Relaxed structures: Pbam Ca2SnO4(101) on Fd-3m Si(110)

1 cell of Ca2SnO4(101) on 3 of Si(110), with [10-1] along [1-1-2]; the film is strained by +0.6% and −2.8% in the plane and +1.0% along its normal. The learned potential PET-MAD placed the film on the substrate, for up to three pairs of terminations. DFT then relaxed up to 6 Å on each side of the interface, with the rest of the substrate held and the rest of the film rigid, and the same atoms of each slab alone.

The interface (26 Ca, 6 H, 52 O, 72 Si and 13 Sn atoms), relaxed in r2SCAN+rVV10:
169
Lattice="3.8403 5.431 0 -7.6806 5.431 0 0 0 56" pbc="T T F"
H 0.008 2.223 6.939
H -5.749 4.58 6.939
H -1.909 4.58 6.939
H 1.932 4.58 6.939
H -3.832 7.654 6.939
H 0.008 7.654 6.939
Si 0.008 1.355 8.156
Si -5.753 5.451 8.155
Si -1.913 5.451 8.155
Si 1.927 5.451 8.155
Si -3.832 6.786 8.156
Si 0.008 6.786 8.156
Si -3.835 2.723 10.055
Si 0.006 2.723 10.055
Si -5.754 4.077 10.054
Si -1.914 4.077 10.054
Si 1.927 4.077 10.054
Si -3.835 8.154 10.055
Si 0.004 1.359 11.968
Si -5.758 5.435 11.969
Si -1.918 5.435 11.969
Si 1.922 5.435 11.969
Si -3.836 6.79 11.968
Si 0.004 6.79 11.968
Si -3.84 2.716 13.882
Si 0 2.716 13.882
Si -5.76 4.073 13.882
Si -1.92 4.073 13.882
Si 1.92 4.073 13.882
Si -3.84 8.146 13.882
Si 0 1.358 15.802
Si -5.76 5.431 15.802
Si -1.92 5.431 15.802
Si 1.92 5.431 15.802
Si -3.84 6.789 15.802
Si 0 6.789 15.802
Si -3.84 2.716 17.723
Si 0 2.716 17.723
Si -5.76 4.073 17.723
Si -1.92 4.073 17.723
Si 1.92 4.073 17.723
Si -3.84 8.146 17.723
Si 0 1.358 19.643
Si -5.76 5.431 19.643
Si -1.92 5.431 19.643
Si 1.92 5.431 19.643
Si -3.84 6.789 19.643
Si 0 6.789 19.643
Si -3.84 2.716 21.563
Si 0 2.716 21.563
Si -5.76 4.073 21.563
Si -1.92 4.073 21.563
Si 1.92 4.073 21.563
Si -3.84 8.146 21.563
Si 0 1.358 23.483
Si -5.76 5.431 23.483
Si -1.92 5.431 23.483
Si 1.92 5.431 23.483
Si -3.84 6.789 23.483
Si 0 6.789 23.483
Si -0.006 2.742 25.377
Si -5.736 4.08 25.416
Si -1.949 4.088 25.425
Si 1.929 4.078 25.42
Si 0.003 8.123 25.4
Si -3.828 8.166 25.403
Si 0.037 1.396 27.268
Si -5.762 5.453 27.32
Si -0.003 6.716 27.294
Si -1.983 5.434 27.383
Si 1.984 5.421 27.36
Si -3.89 6.883 27.4
Si -3.949 8.607 29.057
Si 0.093 2.587 29.238
Si -1.809 3.91 29.2
Si -0.125 8.091 29.16
Si -5.764 4.231 29.343
Si 1.684 4.301 29.507
O -1.666 4.683 30.68
O 1.478 5.38 30.721
Ca -3.801 5.068 31.33
Sn -0.805 6.596 31.304
Ca -1.379 2.085 31.663
O -2.72 6.998 31.804
O -3.799 2.937 32.283
O 0.006 0.257 32.518
O 0.387 3.141 32.613
Ca -2.724 9.14 32.58
Ca 1.787 4.888 33.045
O -4.988 5.462 33.216
Sn -6.29 6.98 33.172
O -0.545 5.901 33.3
O -4.668 8.289 33.72
O -1.841 1.767 33.947
Ca -3.009 6.375 34.08
Sn 0.118 7.762 34.275
Ca -0.715 3.769 34.519
O -1.799 8.242 34.658
O -3.005 4.198 35.116
O 1.004 1.58 35.178
O 1.337 4.552 35.356
Ca -5.464 4.953 35.551
Sn -5.181 8.395 35.797
Ca -1.076 0.908 35.944
O -4.049 6.762 36.149
O 0.281 7.198 36.368
O -3.686 9.701 36.541
O -0.898 3.112 36.792
Ca -2.068 7.619 36.972
Sn -2.804 3.618 37.183
Ca 0.298 5.049 37.394
O -4.71 4.125 37.575
O 1.917 2.96 37.827
O -2.065 5.477 37.974
O 2.314 5.903 38.225
Ca -4.57 6.316 38.408
Sn -4.257 9.71 38.618
Ca -0.1 2.244 38.827
O -3.143 8.087 39.01
O -2.606 3.086 39.263
O -6.588 5.597 39.41
O 0.04 4.439 39.661
Ca -4.97 3.514 39.841
Sn -1.866 4.944 40.053
Ca 1.236 6.375 40.263
O -3.772 5.452 40.445
O 2.856 4.287 40.696
O -1.127 6.803 40.843
O -0.588 1.799 41.094
Ca -3.632 7.643 41.278
Sn -7.159 5.606 41.487
Ca 0.838 3.571 41.696
O -2.205 9.413 41.879
O -1.668 4.413 42.132
O -5.65 6.923 42.279
O 0.978 5.766 42.53
Ca -4.032 4.841 42.71
Sn -0.928 6.271 42.922
Ca -1.666 2.271 43.132
O -2.834 6.778 43.314
O -0.047 0.182 43.566
O -0.189 8.13 43.713
O 0.338 3.13 43.941
Ca -2.627 8.976 44.168
Sn -6.239 6.921 44.324
Ca 1.753 4.926 44.532
O -5.103 5.335 44.771
O -0.703 5.715 44.984
O -4.712 8.312 44.972
O -1.904 1.628 45.389
Ca -3.063 6.158 45.583
Sn 0.018 7.556 45.808
Ca -0.713 3.559 45.972
O -1.87 8.083 46.234
O 0.898 1.616 46.385
O -3.059 4.01 46.435
O 1.235 4.453 46.905
Sn -5.146 8.354 46.973
Ca -5.606 4.936 47.172
Ca -1.077 0.852 47.439
O -4.214 6.729 47.553
O 0.401 7.032 47.859
O -3.86 9.642 47.862
O -0.994 2.957 48.352
Sn -2.892 3.668 48.478
Ca -2.316 7.571 48.56
Ca 0.038 4.96 48.805
O -4.749 3.845 49.032
O -2.037 5.406 49.063

The strained slab of Pbam Ca2SnO4(101) alone (26 Ca, 52 O and 13 Sn atoms), relaxed in r2SCAN+rVV10:
91
Lattice="3.8403 5.431 0 -7.6806 5.431 0 0 0 32" pbc="T T F"
O -1.68 4.487 7.006
O 1.026 6.049 7.019
Ca -3.758 4.929 7.252
Ca -1.403 2.32 7.506
Sn -0.828 6.228 7.575
O -2.724 6.928 7.702
O 0.133 0.258 8.207
O -0.291 8.293 8.188
O 0.5 3.164 8.491
Ca -2.655 9.039 8.613
Ca 1.877 4.971 8.888
O -4.962 5.443 9.139
Sn -6.252 6.976 9.078
O -0.656 5.885 9.608
O -4.622 8.276 9.669
O -1.853 1.819 9.812
Ca -3.016 6.336 10.075
Sn 0.099 7.776 10.242
Ca -0.653 3.737 10.465
O -1.819 8.266 10.661
O 0.986 1.584 11.07
O -3.018 4.182 11.059
O 1.382 4.563 11.28
Ca -5.478 4.967 11.519
Sn -5.166 8.405 11.731
Ca -1.098 0.926 11.884
O -4.061 6.762 12.107
O 0.314 7.21 12.328
O -3.677 9.709 12.488
O -0.889 3.12 12.739
Ca -2.059 7.627 12.919
Sn -2.795 3.626 13.131
Ca 0.307 5.057 13.341
O -4.702 4.133 13.523
O 1.926 2.968 13.774
O -2.056 5.485 13.921
O 2.323 5.912 14.172
Ca -4.561 6.324 14.356
Sn -4.248 9.718 14.565
Ca -0.091 2.253 14.774
O -3.134 8.095 14.957
O -2.597 3.095 15.21
O -6.579 5.605 15.357
O 0.049 4.447 15.608
Ca -4.961 3.523 15.788
Sn -1.857 4.952 16
Ca 1.245 6.384 16.21
O -3.763 5.46 16.392
O 2.864 4.295 16.644
O -1.118 6.811 16.791
O -0.579 1.807 17.041
Ca -3.623 7.651 17.225
Sn -7.15 5.614 17.435
Ca 0.847 3.579 17.643
O -2.196 9.421 17.826
O -1.659 4.421 18.079
O -5.641 6.932 18.226
O 0.987 5.774 18.477
Ca -4.023 4.849 18.657
Sn -0.919 6.279 18.869
Ca -1.657 2.279 19.08
O -2.825 6.787 19.261
O -0.038 0.191 19.513
O -0.18 8.138 19.66
O 0.347 3.138 19.888
Ca -2.618 8.985 20.115
Sn -6.23 6.929 20.271
Ca 1.762 4.934 20.479
O -5.094 5.344 20.718
O -0.694 5.724 20.931
O -4.703 8.32 20.919
O -1.896 1.636 21.336
Ca -3.054 6.167 21.53
Sn 0.027 7.564 21.755
Ca -0.704 3.568 21.92
O -1.861 8.091 22.181
O 0.906 1.624 22.332
O -3.05 4.018 22.383
O 1.244 4.462 22.853
Sn -5.137 8.363 22.92
Ca -5.597 4.944 23.119
Ca -1.068 0.86 23.387
O -4.205 6.738 23.5
O 0.41 7.04 23.806
O -3.851 9.65 23.809
O -0.985 2.965 24.3
Sn -2.883 3.676 24.425
Ca -2.307 7.579 24.508
Ca 0.047 4.968 24.752
O -4.74 3.853 24.979
O -2.028 5.414 25.011
